Relaxed surfaces of K5ScO4 (Pmmn)

Miller indices refer to the conventional cell with roughly a = 8.1 Å, b = 8.5 Å, c = 6.3 Å. A slab's termination, or an adsorbate's site, needn't be the most stable one. Unless it was free, the lattice is the bulk crystal's, which may come from another functional.

A (011) slab with H added as an adsorbate (1 H, 20 K, 16 O and 4 Sc atoms, net moment 0.1 μB), relaxed in RPBE with the first 25 atoms held:
41
Lattice="8.1918 0 0 0 10.7845 0 0 0 24.9129" pbc="T T F"
K 4.242 8.936 6.741
K 8.046 8.936 6.741
O 6.144 10.57 6.736
K 4.15 4.061 6.969
K 8.138 4.061 6.969
O 0.302 6.621 7.981
O 3.794 6.621 7.981
Sc 6.144 0.816 8.437
K 2.048 0.985 8.411
O 6.144 2.932 8.398
O 2.048 3.935 8.595
Sc 2.048 5.998 8.82
K 6.144 5.863 9.061
O 4.405 0.295 9.407
O 7.883 0.295 9.407
K 4.192 8.399 10.128
K 8.096 8.399 10.128
K 0.051 2.922 10.231
K 4.045 2.922 10.231
O 2.048 6.721 10.725
O 6.144 7.246 11.688
K 4.147 0.259 12.181
K 8.141 0.259 12.181
K 0.096 5.567 12.285
K 4 5.567 12.285
O 0.365 2.862 12.968
O 3.731 2.862 12.968
K 2.048 8.135 13.341
Sc 6.144 8.006 13.566
O 6.144 10.06 13.784
Sc 2.048 2.353 13.902
O 2.048 0.34 14.078
K 6.144 2.323 14.065
O 4.391 7.408 14.416
O 7.896 7.408 14.416
K 0.003 9.921 15.498
K 4.093 9.921 15.498
O 2.049 3.524 15.774
K 0.086 5.467 16.035
K 4.012 5.467 16.035
H 2.049 2.986 16.582

A (011) slab with H added as an adsorbate (1 H, 20 K, 16 O and 4 Sc atoms, net moment 0.4 μB), relaxed in RPBE with the first 25 atoms held:
41
Lattice="8.1918 0 0 0 10.7845 0 0 0 24.9129" pbc="T T F"
K 4.242 8.936 6.741
K 8.046 8.936 6.741
O 6.144 10.57 6.736
K 4.15 4.061 6.969
K 8.138 4.061 6.969
O 0.302 6.621 7.981
O 3.794 6.621 7.981
Sc 6.144 0.816 8.437
K 2.048 0.985 8.411
O 6.144 2.932 8.398
O 2.048 3.935 8.595
Sc 2.048 5.998 8.82
K 6.144 5.863 9.061
O 4.405 0.295 9.407
O 7.883 0.295 9.407
K 4.192 8.399 10.128
K 8.096 8.399 10.128
K 0.051 2.922 10.231
K 4.045 2.922 10.231
O 2.048 6.721 10.725
O 6.144 7.246 11.688
K 4.147 0.259 12.181
K 8.141 0.259 12.181
K 0.096 5.567 12.285
K 4 5.567 12.285
O 0.208 2.839 12.937
O 3.812 2.824 12.989
K 2.042 8.11 13.371
Sc 6.136 8.009 13.572
H 0.266 3.375 13.767
O 6.134 10.081 13.795
Sc 2.167 2.35 13.973
O 2.067 0.329 14.121
K 6.004 2.109 14.283
O 4.394 7.386 14.415
O 7.886 7.438 14.414
O 1.627 3.746 15.242
K 0.012 9.93 15.532
K 4.078 9.817 15.563
K 3.693 5.267 15.852
K 8.132 5.508 16.137

A (011) slab (20 K, 16 O and 4 Sc atoms), relaxed in RPBE with the first 25 atoms held:
40
Lattice="8.1918 0 0 0 10.7845 0 0 0 24.9129" pbc="T T F"
K 4.242 8.936 6.741
K 8.046 8.936 6.741
O 6.144 10.57 6.736
K 4.15 4.061 6.969
K 8.138 4.061 6.969
O 0.302 6.621 7.981
O 3.794 6.621 7.981
Sc 6.144 0.816 8.437
K 2.048 0.985 8.411
O 6.144 2.932 8.398
O 2.048 3.935 8.595
Sc 2.048 5.998 8.82
K 6.144 5.863 9.061
O 4.405 0.295 9.407
O 7.883 0.295 9.407
K 4.192 8.399 10.128
K 8.096 8.399 10.128
K 0.051 2.922 10.231
K 4.045 2.922 10.231
O 2.048 6.721 10.725
O 6.144 7.246 11.688
K 4.147 0.259 12.181
K 8.141 0.259 12.181
K 0.096 5.567 12.285
K 4 5.567 12.285
O 0.308 2.886 13.003
O 3.788 2.885 13.003
K 2.048 8.098 13.379
Sc 6.144 7.963 13.595
O 6.144 10.026 13.817
O 2.048 0.245 14.007
K 6.144 2.203 14.003
Sc 2.048 2.363 13.973
O 4.402 7.336 14.435
O 7.886 7.335 14.435
K 0.051 9.91 15.444
K 4.045 9.911 15.444
O 2.049 3.388 15.676
K 0.146 5.026 15.684
K 3.951 5.026 15.684

A (101) slab (20 K, 16 O and 4 Sc atoms), relaxed in RPBE:
40
Lattice="8.6781 0 0 0 10.3972 0 0 0 24.8781" pbc="T T F"
K 6.509 9.125 7.891
O 6.509 6.577 8.403
K 4.527 1.934 8.487
K 8.49 1.934 8.487
K 0.341 7.049 8.542
K 3.998 7.049 8.542
O 0.374 9.742 8.914
O 3.965 9.742 8.914
O 2.17 1.965 9.662
Sc 2.17 10.33 9.745
O 6.509 3.445 10.057
Sc 6.509 5.503 10.104
O 4.754 6.094 11.002
O 8.264 6.094 11.002
K 0.504 3.563 11.183
K 3.835 3.563 11.183
K 4.871 8.833 11.313
K 8.146 8.833 11.313
O 2.17 9.586 11.64
K 2.17 6.955 12.146
K 6.509 2.362 12.732
O 6.509 10.129 13.238
K 0.532 0.485 13.566
K 3.807 0.485 13.566
K 4.843 5.755 13.695
K 8.174 5.755 13.695
O 0.415 3.223 13.876
O 3.924 3.223 13.876
Sc 2.17 3.814 14.774
O 2.17 5.872 14.821
Sc 6.509 9.385 15.133
O 6.509 7.352 15.216
O 4.713 9.973 15.964
O 8.304 9.973 15.964
K 4.68 2.269 16.336
K 8.337 2.269 16.336
K 0.188 7.383 16.391
K 4.151 7.383 16.391
O 2.17 2.741 16.475
K 2.17 0.193 16.987

A (101) slab with H added as an adsorbate (1 H, 20 K, 16 O and 4 Sc atoms, net moment 0.1 μB), relaxed in RPBE with the first 26 atoms held:
41
Lattice="8.6781 0 0 0 10.3972 0 0 0 24.8781" pbc="T T F"
K 6.509 9.125 6.641
K 4.527 1.934 7.237
K 8.49 1.934 7.237
O 6.509 6.577 7.153
K 0.341 7.049 7.292
K 3.998 7.049 7.292
O 0.374 9.742 7.664
O 3.965 9.742 7.664
O 2.17 1.965 8.412
Sc 2.17 10.33 8.495
O 6.509 3.445 8.807
Sc 6.509 5.503 8.854
O 4.754 6.094 9.752
O 8.264 6.094 9.752
K 0.504 3.563 9.933
K 3.835 3.563 9.933
K 4.871 8.833 10.063
K 8.146 8.833 10.063
O 2.17 9.586 10.39
K 2.17 6.955 10.896
K 6.509 2.362 11.482
O 6.509 10.129 11.988
K 0.532 0.485 12.316
K 3.807 0.485 12.316
K 4.843 5.755 12.445
K 8.174 5.755 12.445
O 0.466 3.173 12.704
O 3.875 3.174 12.705
Sc 2.17 3.863 13.501
O 2.169 5.823 13.472
O 6.51 7.371 13.919
Sc 6.509 9.386 13.868
O 4.706 9.982 14.715
O 8.311 9.985 14.715
K 4.76 2.187 15.183
K 8.259 2.188 15.187
K 0.023 7.33 15.334
K 4.323 7.328 15.338
O 2.17 2.866 15.483
K 2.17 10.361 15.79
H 2.173 3.465 16.249

A (101) slab with H added as an adsorbate (1 H, 20 K, 16 O and 4 Sc atoms, net moment 0.4 μB), relaxed in RPBE with the first 26 atoms held:
41
Lattice="8.6781 0 0 0 10.3972 0 0 0 24.8781" pbc="T T F"
K 6.509 9.125 6.641
K 4.527 1.934 7.237
K 8.49 1.934 7.237
O 6.509 6.577 7.153
K 0.341 7.049 7.292
K 3.998 7.049 7.292
O 0.374 9.742 7.664
O 3.965 9.742 7.664
O 2.17 1.965 8.412
Sc 2.17 10.33 8.495
O 6.509 3.445 8.807
Sc 6.509 5.503 8.854
O 4.754 6.094 9.752
O 8.264 6.094 9.752
K 0.504 3.563 9.933
K 3.835 3.563 9.933
K 4.871 8.833 10.063
K 8.146 8.833 10.063
O 2.17 9.586 10.39
K 2.17 6.955 10.896
K 6.509 2.362 11.482
O 6.509 10.129 11.988
K 0.532 0.485 12.316
K 3.807 0.485 12.316
K 4.843 5.755 12.445
K 8.174 5.755 12.445
O 0.364 3.21 12.584
O 3.903 3.165 12.637
Sc 2.121 3.758 13.487
O 2.181 5.807 13.588
Sc 6.634 9.312 13.822
O 6.479 7.342 13.934
O 8.331 9.88 14.666
O 4.85 10.079 14.921
K 8.227 2.325 15.041
O 2.058 2.653 15.165
K 4.54 2.527 15.267
K 4.12 7.031 15.299
K 0.17 7.221 15.31
H 5.069 9.943 15.86
K 1.878 0.204 16.013

A (101) slab (30 K, 24 O and 6 Sc atoms), relaxed in r2SCAN+rVV10:
60
Lattice="8.2957 0 0 0 10.0658 0 0 0 29.3671" pbc="T T F"
K 6.222 8.779 7.817
O 6.222 6.265 8.267
K 4.396 1.86 8.442
K 8.048 1.86 8.442
K 0.37 6.783 8.45
K 3.778 6.783 8.45
O 0.315 9.374 8.819
O 3.833 9.374 8.819
O 2.074 1.893 9.549
Sc 2.074 9.962 9.632
O 6.222 3.207 9.97
Sc 6.222 5.237 9.957
O 4.505 5.835 10.834
O 7.939 5.835 10.834
K 0.491 3.352 11.061
K 3.657 3.352 11.061
K 4.663 8.473 11.162
K 7.78 8.473 11.162
O 2.074 9.222 11.498
K 2.074 6.614 11.844
K 6.222 2.209 12.544
O 6.222 9.687 12.989
K 0.518 0.388 13.343
K 3.63 0.388 13.343
K 4.649 5.509 13.451
K 7.795 5.509 13.451
O 0.365 3.003 13.652
O 3.783 3.003 13.652
O 2.074 5.643 14.321
Sc 2.074 3.65 14.506
Sc 6.222 8.98 14.861
O 6.222 6.986 15.047
O 4.512 9.626 15.715
O 7.931 9.626 15.715
K 0.501 7.121 15.917
K 3.647 7.121 15.917
K 4.666 2.176 16.025
K 7.778 2.176 16.025
O 2.074 2.943 16.378
K 2.074 0.355 16.823
K 6.222 6.016 17.523
O 6.222 3.408 17.87
K 0.515 4.157 18.205
K 3.632 4.157 18.205
K 4.639 9.277 18.306
K 7.805 9.277 18.306
O 0.357 6.795 18.533
O 3.791 6.795 18.533
Sc 2.074 7.392 19.41
O 2.074 9.423 19.397
Sc 6.222 2.668 19.735
O 6.222 0.671 19.818
O 4.463 3.255 20.548
O 7.981 3.255 20.548
K 0.248 0.704 20.925
K 3.9 0.704 20.925
K 4.518 5.847 20.918
K 7.925 5.847 20.918
O 2.074 6.365 21.1
K 2.074 3.851 21.55

A (011) slab (30 K, 24 O and 6 Sc atoms), relaxed in r2SCAN+rVV10:
60
Lattice="7.9527 0 0 0 10.3389 0 0 0 29.5713" pbc="T T F"
O 5.965 10.31 7.87
K 4.101 8.692 8.123
K 7.828 8.692 8.123
K 4.076 3.907 8.215
K 7.853 3.907 8.215
O 0.266 6.356 9.218
O 3.71 6.356 9.218
K 1.988 0.999 9.542
Sc 5.965 0.836 9.61
O 5.965 2.896 9.717
O 1.988 3.709 9.782
Sc 1.988 5.734 10.013
K 5.965 5.587 10.311
O 4.25 0.217 10.496
O 7.679 0.217 10.496
K 4.07 8.023 11.306
K 7.859 8.023 11.306
K 0.083 2.775 11.406
K 3.894 2.775 11.406
O 1.988 6.424 11.898
O 5.965 6.851 12.76
K 4.122 0.187 13.185
K 7.807 0.187 13.185
K 0.1 5.296 13.314
K 3.876 5.296 13.314
O 0.282 2.726 14.084
O 3.694 2.726 14.084
K 1.988 7.7 14.361
Sc 5.965 7.546 14.647
O 1.988 0.079 14.763
O 5.965 9.551 14.808
Sc 1.988 2.084 14.924
K 5.965 1.93 15.211
O 4.258 6.904 15.487
O 7.671 6.904 15.487
K 4.077 4.333 16.257
K 7.852 4.333 16.257
K 0.146 9.443 16.387
K 3.83 9.443 16.387
O 1.988 2.778 16.811
O 5.965 3.206 17.674
K 4.059 6.854 18.165
K 7.87 6.854 18.165
K 0.094 1.607 18.266
K 3.882 1.607 18.266
O 0.274 9.413 19.075
O 3.703 9.413 19.075
K 1.988 4.042 19.26
Sc 5.965 3.896 19.558
O 5.965 5.921 19.789
O 1.988 6.733 19.855
K 5.965 8.631 20.029
Sc 1.988 8.794 19.961
O 4.242 3.273 20.354
O 7.687 3.273 20.354
K 0.125 0.938 21.448
K 3.852 0.938 21.448
K 0.099 5.722 21.356
K 3.877 5.722 21.356
O 1.988 9.659 21.702

A (110) slab (40 K, 32 O and 8 Sc atoms), relaxed in r2SCAN+rVV10 with the first 28 atoms held:
80
Lattice="11.4919 0 0 0 12.3409 0 0 0 27.0416" pbc="T T F"
O 7.151 0.245 11.825
O 1.405 5.926 11.825
O 7.151 6.415 11.825
O 1.405 12.096 11.825
O 9.553 2.383 11.878
O 3.807 3.787 11.878
O 9.553 8.554 11.878
O 3.807 9.957 11.878
K 2.792 1.611 13.085
K 8.538 4.56 13.085
K 2.792 7.781 13.085
K 8.538 10.73 13.085
K 11.128 1.025 13.521
K 5.382 5.146 13.521
K 11.128 7.195 13.521
K 5.382 11.316 13.521
K 7.973 1.611 13.957
K 2.227 4.56 13.957
K 7.973 7.781 13.957
K 2.227 10.73 13.957
O 3.614 0.245 15.216
O 1.211 2.383 15.164
O 6.957 3.787 15.164
O 9.36 5.926 15.216
O 3.614 6.415 15.216
O 1.211 8.554 15.164
O 6.957 9.957 15.164
O 9.36 12.096 15.216
K 6.496 6.631 8.31
K 0.75 11.88 8.31
K 3.33 2.364 8.499
K 9.076 3.806 8.499
K 3.058 8.194 8.68
K 8.804 10.317 8.68
O 9.188 6.24 9.431
O 3.442 12.272 9.431
O 9.775 0.145 9.577
O 7.254 2.434 9.56
O 1.508 3.736 9.56
O 4.029 6.026 9.577
O 7.075 8.695 9.596
O 1.329 9.817 9.596
K 0.087 7.545 10.098
K 5.832 10.967 10.098
K 0.311 1.679 10.516
K 6.057 4.491 10.516
Sc 8.433 1.267 10.639
Sc 2.687 4.903 10.639
Sc 8.32 7.511 10.683
Sc 2.574 11.001 10.683
K 5.126 1.569 10.879
K 10.872 4.602 10.879
K 5.133 7.847 11.165
K 10.879 10.664 11.165
K 5.632 1.677 15.876
K 11.378 4.494 15.876
K 5.639 7.739 16.163
K 11.385 10.772 16.163
Sc 2.445 1.34 16.358
Sc 8.191 4.83 16.358
Sc 2.332 7.438 16.403
Sc 8.078 11.074 16.403
K 10.454 7.85 16.526
K 4.708 10.661 16.526
K 10.678 1.374 16.944
K 4.932 4.796 16.944
O 3.689 2.524 17.446
O 9.435 3.646 17.446
O 0.989 6.315 17.465
O 3.511 8.605 17.482
O 9.257 9.906 17.482
O 6.735 12.196 17.465
O 1.576 0.069 17.611
O 7.322 6.101 17.611
K 7.707 2.024 18.361
K 1.961 4.147 18.361
K 7.435 8.535 18.543
K 1.689 9.977 18.543
K 4.269 0.461 18.732
K 10.015 5.71 18.732

A (010) slab (20 K, 16 O and 4 Sc atoms), relaxed in r2SCAN+rVV10:
40
Lattice="6.1705 0 0 0 7.9527 0 0 0 31.3994" pbc="T T F"
K 2.299 0.288 7.919
K 2.299 3.689 7.919
O 0.734 1.988 8.687
K 5.324 5.965 9.443
O 4.115 0.294 9.541
O 4.115 3.683 9.541
Sc 5.195 1.988 9.729
K 1.721 0.313 11.052
K 1.721 3.664 11.052
O 5.841 1.988 11.614
O 0.518 5.965 11.676
K 4.665 4.244 12.136
K 4.665 7.685 12.136
Sc 1.393 5.965 13.495
O 2.441 4.269 13.643
O 2.441 7.66 13.643
K 1.117 1.988 13.808
O 0.105 5.965 15.044
K 4.582 0.038 15.19
K 4.582 3.939 15.19
K 1.588 4.014 16.21
K 1.588 7.915 16.21
O 6.065 1.988 16.356
K 5.053 5.965 17.591
O 3.73 0.293 17.757
O 3.73 3.683 17.757
Sc 4.777 1.988 17.904
K 1.505 0.267 19.263
K 1.505 3.709 19.263
O 5.652 1.988 19.724
O 0.329 5.965 19.786
K 4.449 4.289 20.347
K 4.449 7.64 20.347
Sc 0.976 5.965 21.67
O 2.056 4.27 21.859
O 2.056 7.659 21.859
K 0.847 1.988 21.957
O 5.437 5.965 22.712
K 3.872 4.264 23.481
K 3.872 7.665 23.481

A (021) slab (30 K, 24 O and 6 Sc atoms), relaxed in r2SCAN+rVV10:
60
Lattice="7.9527 0 0 0 14.87 0 0 0 25.0815" pbc="T T F"
K 4.038 13.316 7.751
K 7.891 13.316 7.751
K 1.988 9.816 8.004
Sc 5.965 9.841 8.308
K 4.098 6.165 8.429
K 7.831 6.165 8.429
O 4.305 8.99 8.716
O 7.624 8.99 8.716
O 5.965 11.743 8.708
O 1.988 4.881 8.921
O 1.988 12.438 9.053
K 0.119 3.011 9.249
K 3.857 3.011 9.249
O 0.279 0.225 9.514
O 3.697 0.225 9.514
O 5.965 4.654 9.546
Sc 1.988 14.247 10.055
K 5.965 14.11 10.321
K 0.197 11.111 10.463
K 3.779 11.111 10.463
K 4.026 7.874 11.2
K 7.903 7.874 11.2
Sc 5.965 4.646 11.55
K 1.988 4.862 11.477
K 4.045 1.161 11.95
K 7.884 1.161 11.95
O 1.988 14.205 12.052
O 4.296 3.762 12.247
O 7.633 3.762 12.247
O 5.965 6.509 12.31
O 1.988 7.375 12.771
O 0.32 10.122 12.835
O 3.657 10.122 12.835
O 5.965 14.549 13.03
K 0.069 12.723 13.131
K 3.907 12.723 13.131
Sc 1.988 9.238 13.532
K 5.965 9.022 13.604
K 0.049 6.01 13.882
K 3.927 6.01 13.882
K 4.173 2.773 14.618
K 7.756 2.773 14.618
K 1.988 14.644 14.761
Sc 5.965 14.507 15.027
O 1.988 9.23 15.535
O 4.256 13.659 15.568
O 7.673 13.659 15.568
K 4.095 10.873 15.833
K 7.834 10.873 15.833
O 5.965 1.446 16.028
O 5.965 9.003 16.161
O 1.988 2.141 16.374
O 0.329 4.894 16.365
O 3.648 4.894 16.365
K 0.122 7.719 16.652
K 3.855 7.719 16.652
Sc 1.988 4.043 16.774
K 5.965 4.068 17.078
K 0.062 0.568 17.331
K 3.914 0.568 17.331

A (121) slab (40 K, 32 O and 8 Sc atoms), relaxed in r2SCAN+rVV10 with the first 30 atoms held:
80
Lattice="10.0658 0 0 -2.5006 12.8018 0 0 0 28.9526" pbc="T T F"
O 5.503 11.239 12.268
K 4.223 4.76 12.505
K 2.89 11.08 12.574
O 5.69 7.008 12.652
Sc 7.683 6.851 12.785
Sc 8.666 0.188 13.008
O 0.593 0.031 13.142
K 0.893 8.76 13.219
K 2.06 2.278 13.289
O 8.345 8.601 13.526
K 7.176 3.015 13.99
O 8.377 5.42 14.003
O 4.562 2.687 14.098
K 5.843 9.334 14.059
K 0.943 5.175 14.211
K -0.943 10.952 14.741
O 8.004 0.638 14.854
K 4.223 6.793 14.893
O 1.688 10.707 14.95
K 5.39 0.31 14.963
O 1.721 7.526 15.427
K 0.441 1.047 15.664
K -0.893 7.367 15.734
O 1.908 3.295 15.811
Sc 3.9 3.138 15.944
Sc 2.383 9.276 16.167
O 4.375 9.119 16.301
K 7.176 5.047 16.378
K 5.843 11.367 16.448
O 4.562 4.888 16.685
K 1.086 4.106 7.129
K 2.814 8.079 8.234
O 2.889 10.594 8.344
K 3.945 1.291 8.602
O 2.091 5.625 8.754
O 1.597 2.483 8.997
K -1.079 8.424 9.241
O -0.486 10.81 9.6
K 9.608 1.261 9.66
Sc 1.519 10.717 9.736
K 4.449 12.058 9.838
Sc 2.504 4.028 9.906
K 6.054 5.572 10.049
O 4.426 3.588 10.085
O 2.022 12.451 10.634
K 0.965 6.705 10.844
K 2.091 0.249 10.943
O 8.321 6.531 10.9
O 2.023 9.122 10.87
K 4.582 8.814 11.139
K 5.481 1.826 11.63
K 9.219 4.067 11.612
O 8.123 1.625 11.713
O 1.766 4.391 11.733
K 7.993 10.448 11.709
O 4.444 1.7 17.239
K 2.073 5.679 17.244
O -1.766 11.736 17.22
K 7.086 1.499 17.323
K 0.847 12.06 17.34
K 5.484 7.313 17.814
K 0.409 3.076 18.01
O 8.042 7.005 18.083
K -0.965 9.422 18.109
O 1.745 9.596 18.052
O 8.044 3.676 18.318
K 4.011 10.555 18.903
O 5.64 12.539 18.868
Sc 7.562 12.099 19.047
K 5.617 4.069 19.115
Sc 8.546 5.41 19.217
K 2.959 2.064 19.293
O 0.486 5.317 19.353
K 1.079 7.703 19.711
O 0.904 0.842 19.956
O 7.975 10.502 20.199
K 8.621 2.034 20.351
O 7.177 5.533 20.609
K 7.252 8.048 20.718
K -1.086 12.021 21.823

A (201) slab (40 K, 32 O and 8 Sc atoms), relaxed in r2SCAN+rVV10:
80
Lattice="8.2957 0 0 0 14.6814 0 0 0 27.3856" pbc="T T F"
K 4.355 13.933 7.647
K 8.088 13.933 7.647
Sc 6.222 3.049 8.065
K 4.459 6.535 8.052
K 7.985 6.535 8.052
K 6.222 10.718 8.388
O 6.222 1.157 8.512
O 4.617 3.927 8.601
O 7.826 3.927 8.601
O 2.074 7.216 8.641
O 2.074 14.429 8.708
O 0.296 11.812 8.957
O 3.852 11.812 8.957
K 2.074 4.803 9.257
O 6.222 8.241 9.254
K 0.536 9.177 9.399
K 3.612 9.177 9.399
Sc 2.074 12.598 9.514
K 0.515 1.626 9.564
K 3.633 1.626 9.564
K 4.624 4.536 11.183
K 7.819 4.536 11.183
Sc 6.222 8.223 11.283
K 6.222 1.086 11.352
K 4.658 11.72 11.466
K 7.785 11.72 11.466
O 2.074 12.538 11.513
O 4.557 9.146 11.904
O 7.886 9.146 11.904
O 2.074 4.85 12.002
O 0.354 2.162 12.083
O 3.794 2.162 12.083
O 6.222 6.419 12.157
K 2.074 10.132 12.592
Sc 2.074 3.012 12.723
O 6.222 13.569 12.67
K 0.525 14.309 12.772
K 3.623 14.309 12.772
K 0.536 6.874 12.871
K 3.612 6.874 12.871
K 4.684 9.566 14.515
K 7.76 9.566 14.515
K 4.673 2.13 14.614
K 7.771 2.13 14.614
O 2.074 2.87 14.716
Sc 6.222 13.427 14.663
K 6.222 6.307 14.794
O 2.074 10.02 15.228
O 4.502 14.277 15.303
O 7.941 14.277 15.303
O 6.222 11.589 15.384
O 0.409 7.293 15.482
O 3.738 7.293 15.482
O 6.222 3.901 15.872
K 0.51 4.719 15.92
K 3.637 4.719 15.92
K 2.074 0.672 16.034
Sc 2.074 8.216 16.103
K 0.476 11.903 16.203
K 3.672 11.903 16.203
K 4.663 0.132 17.822
K 7.781 0.132 17.822
Sc 6.222 3.842 17.872
K 4.684 7.262 17.987
K 7.76 7.262 17.987
O 2.074 8.199 18.132
K 6.222 11.636 18.128
O 4.444 4.627 18.429
O 8 4.627 18.429
O 6.222 2.011 18.678
O 6.222 9.224 18.745
O 0.469 12.512 18.785
O 3.678 12.512 18.785
O 2.074 0.601 18.873
K 2.074 5.721 18.998
K 0.311 9.904 19.334
K 3.837 9.904 19.334
Sc 2.074 13.391 19.321
K 0.207 2.506 19.738
K 3.941 2.506 19.738
